Relaxed surfaces of YMoO3 (Pnma)

Miller indices refer to the conventional cell with roughly a = 5.9 Å, b = 8.1 Å, c = 5.5 Å. A slab's termination, or an adsorbate's site, needn't be the most stable one. Unless it was free, the lattice is the bulk crystal's, which may come from another functional.

A (121) slab with H added as an adsorbate (1 H, 12 Mo, 36 O and 12 Y atoms, net moment 1 μB), relaxed in r2SCAN with the first 35 atoms held:
61
Lattice="7.9226 0 0 -0.6189 11.0738 0 0 0 23.1993" pbc="T T F"
O 6.984 9.426 6.475
O 3.971 1.897 6.723
O -0.018 3.459 6.707
O 4.181 7.269 6.775
O 2.057 5.389 7.018
Y 5.964 2.808 7.448
Y 2.081 2.891 7.364
Mo -0.268 10.844 7.532
Mo 4.28 0.066 7.592
Mo 0.152 5.315 7.57
O 6.318 0.619 7.71
Mo 3.956 5.538 7.731
Y 2.275 8.094 7.74
O 1.748 10.253 7.666
Y 5.99 8.056 7.763
O 5.975 5.284 8.021
O 0.242 7.335 8.378
O 4.293 9.343 8.632
O 1.126 1.475 8.773
O 3.432 3.812 8.878
O 3.079 6.603 9.239
O 0.499 4.456 9.355
O -0.509 9.962 9.361
O 4.044 0.712 9.481
O 6.248 2.688 9.644
Y 6.218 0.17 10.037
O 5.937 7.469 10.192
Y 1.444 11.071 10.247
Mo 0.309 2.623 10.35
Mo 4.271 2.623 10.35
Mo 0 8.16 10.35
Mo 3.961 8.16 10.35
Y 6.479 5.25 10.452
O 1.985 8.852 10.507
Y 2.324 5.077 10.662
O 2.299 2.573 11.072
O 4.492 4.56 11.225
O 0.112 0.79 11.33
O 0.499 6.357 11.326
O 4.781 9.721 11.453
O 5.073 1.522 11.894
O 7.479 3.819 11.961
O 3.605 7.011 12.063
O -0.248 8.984 12.327
O 1.952 10.964 12.507
Y 5.599 8.283 12.919
Y 2.009 8.468 12.871
O 2.176 4.648 12.999
O 6.251 6.034 13.032
Mo 4.265 5.238 13.102
Mo 3.992 10.942 13.13
Mo -0.121 11.028 13.122
Mo 0.316 5.566 13.17
Y 2.71 2.354 13.283
Y 6.49 2.381 13.392
O 5.929 11.02 13.7
O 0.708 1.82 13.946
O 3.798 9.055 13.942
O 4.656 3.524 13.993
O 0.939 6.908 14.171
H 4.036 0.931 14.466

A (121) slab with H added as an adsorbate (1 H, 12 Mo, 36 O and 12 Y atoms, net moment 1 μB), relaxed in r2SCAN with the first 35 atoms held:
61
Lattice="7.9226 0 0 -0.6189 11.0738 0 0 0 23.1993" pbc="T T F"
O 6.984 9.426 6.475
O 3.971 1.897 6.723
O -0.018 3.459 6.707
O 4.181 7.269 6.775
O 2.057 5.389 7.018
Y 5.964 2.808 7.448
Y 2.081 2.891 7.364
Mo -0.268 10.844 7.532
Mo 4.28 0.066 7.592
Mo 0.152 5.315 7.57
O 6.318 0.619 7.71
Mo 3.956 5.538 7.731
Y 2.275 8.094 7.74
O 1.748 10.253 7.666
Y 5.99 8.056 7.763
O 5.975 5.284 8.021
O 0.242 7.335 8.378
O 4.293 9.343 8.632
O 1.126 1.475 8.773
O 3.432 3.812 8.878
O 3.079 6.603 9.239
O 0.499 4.456 9.355
O -0.509 9.962 9.361
O 4.044 0.712 9.481
O 6.248 2.688 9.644
Y 6.218 0.17 10.037
O 5.937 7.469 10.192
Y 1.444 11.071 10.247
Mo 0.309 2.623 10.35
Mo 4.271 2.623 10.35
Mo 0 8.16 10.35
Mo 3.961 8.16 10.35
Y 6.479 5.25 10.452
O 1.985 8.852 10.507
Y 2.324 5.077 10.662
O 2.295 2.554 11.039
O 4.498 4.558 11.217
O 0.502 6.352 11.334
O -0.008 0.868 11.391
O 4.767 9.739 11.466
O 5.015 1.453 11.88
O 7.514 3.83 11.948
O 3.658 7.024 12.117
O -0.242 8.939 12.279
O 2.017 10.966 12.508
Y 5.656 8.228 12.93
O 2.212 4.598 12.974
Y 1.962 8.471 12.981
Mo 4.299 5.171 13.113
O 6.276 6.011 13.051
Mo 4.078 10.814 13.087
Y 2.729 2.327 13.199
Mo 0.336 5.519 13.167
Mo 0 10.869 13.231
Y 6.631 2.248 13.264
O 5.951 10.929 13.702
O 0.797 1.761 13.936
O 4.713 3.396 13.924
O 3.857 9.076 13.987
O 0.995 6.817 14.199
H 0.737 9.849 14.518

A (121) slab (12 Mo, 36 O and 12 Y atoms, net moment 2 μB), relaxed in HSE06+D4 with the first 35 atoms held:
60
Lattice="7.9226 0 0 -0.6189 11.0738 0 0 0 23.1993" pbc="T T F"
O 6.984 9.426 6.475
O 3.971 1.897 6.723
O -0.018 3.459 6.707
O 4.181 7.269 6.775
O 2.057 5.389 7.018
Y 5.964 2.808 7.448
Y 2.081 2.891 7.364
Mo -0.268 10.844 7.532
Mo 4.28 0.066 7.592
Mo 0.152 5.315 7.57
O 6.318 0.619 7.71
Mo 3.956 5.538 7.731
Y 2.275 8.094 7.74
O 1.748 10.253 7.666
Y 5.99 8.056 7.763
O 5.975 5.284 8.021
O 0.242 7.335 8.378
O 4.293 9.343 8.632
O 1.126 1.475 8.773
O 3.432 3.812 8.878
O 3.079 6.603 9.239
O 0.499 4.456 9.355
O -0.509 9.962 9.361
O 4.044 0.712 9.481
O 6.248 2.688 9.644
Y 6.218 0.17 10.037
O 5.937 7.469 10.192
Y 1.444 11.071 10.247
Mo 0.309 2.623 10.35
Mo 4.271 2.623 10.35
Mo 0 8.16 10.35
Mo 3.961 8.16 10.35
Y 6.479 5.25 10.452
O 1.985 8.852 10.507
Y 2.324 5.077 10.662
O 2.297 2.589 11.059
O 4.494 4.553 11.209
O 0.116 0.798 11.304
O 0.497 6.354 11.31
O 4.826 9.691 11.407
O 5.087 1.514 11.86
O 7.485 3.829 11.947
O 3.608 7.006 12.06
O -0.246 8.992 12.329
O 1.928 10.977 12.503
Y 2.018 8.473 12.842
Y 5.594 8.278 12.876
O 2.167 4.653 12.964
O 6.25 6.034 13.002
Mo 4.261 5.222 13.072
Mo 0.311 5.577 13.134
Mo -0.142 11.043 13.087
Mo 3.975 10.954 13.082
Y 2.663 2.377 13.229
Y 6.477 2.374 13.346
O 6.529 0.021 13.683
O 0.692 1.841 13.906
O 4.61 3.469 13.946
O 3.802 9.055 13.892
O 0.939 6.902 14.127

A (121) slab with H added as an adsorbate (1 H, 12 Mo, 36 O and 12 Y atoms, net moment 1 μB), relaxed in HSE06+D4 with the first 35 atoms held:
61
Lattice="7.9226 0 0 -0.6189 11.0738 0 0 0 23.1993" pbc="T T F"
O 6.984 9.426 6.475
O 3.971 1.897 6.723
O -0.018 3.459 6.707
O 4.181 7.269 6.775
O 2.057 5.389 7.018
Y 5.964 2.808 7.448
Y 2.081 2.891 7.364
Mo -0.268 10.844 7.532
Mo 4.28 0.066 7.592
Mo 0.152 5.315 7.57
O 6.318 0.619 7.71
Mo 3.956 5.538 7.731
Y 2.275 8.094 7.74
O 1.748 10.253 7.666
Y 5.99 8.056 7.763
O 5.975 5.284 8.021
O 0.242 7.335 8.378
O 4.293 9.343 8.632
O 1.126 1.475 8.773
O 3.432 3.812 8.878
O 3.079 6.603 9.239
O 0.499 4.456 9.355
O -0.509 9.962 9.361
O 4.044 0.712 9.481
O 6.248 2.688 9.644
Y 6.218 0.17 10.037
O 5.937 7.469 10.192
Y 1.444 11.071 10.247
Mo 0.309 2.623 10.35
Mo 4.271 2.623 10.35
Mo 0 8.16 10.35
Mo 3.961 8.16 10.35
Y 6.479 5.25 10.452
O 1.985 8.852 10.507
Y 2.324 5.077 10.662
O 2.3 2.576 11.069
O 4.493 4.559 11.202
O 0.112 0.795 11.297
O 0.5 6.353 11.307
O 4.787 9.718 11.431
O 5.091 1.507 11.857
O 7.479 3.827 11.95
O 3.604 7.011 12.05
O -0.247 8.988 12.322
O 1.937 10.935 12.486
Y 2.017 8.473 12.839
Y 5.602 8.28 12.876
O 2.17 4.657 12.968
O 6.254 6.046 12.991
Mo 4.264 5.237 13.064
Mo 0.314 5.577 13.132
Mo 3.988 10.933 13.075
Mo -0.13 11.038 13.074
Y 2.69 2.371 13.257
Y 6.474 2.363 13.348
O 5.917 11.064 13.659
O 0.698 1.831 13.893
O 4.648 3.512 13.934
O 3.809 9.051 13.893
O 0.936 6.909 14.124
H 4.027 0.945 14.394
